Relaxed surfaces of AlBeSiNO3 (P21/m)

Miller indices refer to the conventional cell with roughly a = 7.5 Å, b = 2.9 Å, c = 7.5 Å, beta = 120.0°. A slab's termination, or an adsorbate's site, needn't be the most stable one. Unless it was free, the lattice is the bulk crystal's, which may come from another functional.

A (001) slab (4 Al, 4 Be, 4 N, 12 O and 4 Si atoms), relaxed in r2SCAN:
28
Lattice="2.8961 0 0 0 7.313 0 0 0 25.9348" pbc="T T F"
Be 2.172 7.09 7.443
O 0.724 6.405 7.453
O 2.172 1.295 7.565
O 0.724 3.762 7.558
Al 0.724 2.147 8.123
Si 0.724 5.055 8.495
N 2.172 5.229 9.403
N 0.724 2.117 9.976
Si 2.172 2.17 10.887
Al 2.172 5.251 11.241
O 2.172 3.553 11.839
O 0.724 6.029 11.827
O 2.172 0.935 11.983
Be 0.724 0.217 12.439
Be 2.172 3.402 13.495
O 0.724 2.684 13.952
O 0.724 0.066 14.096
O 2.172 4.903 14.108
Al 0.724 5.681 14.694
Si 0.724 1.449 15.048
N 2.172 1.502 15.959
N 0.724 5.703 16.531
Si 2.172 5.877 17.44
Al 2.172 1.472 17.812
O 0.724 2.324 18.37
O 2.172 7.169 18.377
Be 0.724 3.841 18.492
O 2.172 4.527 18.482
